Relaxed surfaces of BiScO4 (Cmmm)

Miller indices refer to the conventional cell with roughly a = 6.7 Å, b = 7.0 Å, c = 3.3 Å. A slab's termination, or an adsorbate's site, needn't be the most stable one. Unless it was free, the lattice is the bulk crystal's, which may come from another functional.

A (010) slab (4 Bi, 16 O and 4 Sc atoms), relaxed in r2SCAN:
24
Lattice="3.2823 0 0 0 6.7351 0 0 0 28.1172" pbc="T T F"
O 1.641 0 7.374
Bi 0 0 8.658
O 0 2.101 8.745
O 0 4.634 8.745
Sc 1.641 3.368 8.994
O 1.641 0 10.113
O 1.641 3.368 11.016
Sc 1.641 0 12.185
O 0 1.315 12.308
O 0 5.42 12.308
Bi 0 3.368 12.41
O 1.641 3.368 13.746
O 1.641 0 14.371
Bi 0 0 15.707
O 0 2.053 15.809
O 0 4.682 15.809
Sc 1.641 3.368 15.933
O 1.641 0 17.101
O 1.641 3.368 18.004
Sc 1.641 0 19.123
O 0 1.266 19.372
O 0 5.469 19.372
Bi 0 3.368 19.459
O 1.641 3.368 20.743

A (311) slab (6 Bi, 24 O and 6 Sc atoms), relaxed in r2SCAN:
36
Lattice="5.8596 0 0 2.3326 7.3632 0 0 0 24.9479" pbc="T T F"
O 2.826 3.289 7.246
O 1.498 3.021 7.813
Bi 4.117 5.21 7.958
O 4.57 0.436 8.171
Sc 2.925 1.495 8.246
O 3.917 7.356 8.41
O 2.394 5.308 9.192
O 5.302 4.889 9.63
Bi 8.118 7.359 9.731
Sc 7.002 3.72 9.8
O 2.808 2.419 10.014
O 5.739 2.08 10.283
O 6.419 7.353 11.034
O 3.487 7.009 11.393
Bi 4.053 2.047 11.608
Sc 5.137 5.741 11.564
O 6.826 4.479 11.724
O 3.895 4.113 12.108
O 2.308 2.024 12.84
O 5.237 1.658 13.224
Bi 2.151 4.09 13.34
Sc 1.067 0.396 13.384
O 5.049 6.491 13.555
O 2.117 6.148 13.914
O 6.324 4.057 14.665
O 3.395 3.718 14.934
Sc 5.061 2.417 15.147
Bi 6.278 6.141 15.217
O 0.901 1.248 15.318
O 3.81 0.829 15.755
O 4.619 6.144 16.538
Sc 3.278 4.642 16.702
O 7.493 5.701 16.777
Bi 2.087 0.927 16.99
O 4.706 3.116 17.135
O 3.378 2.848 17.702
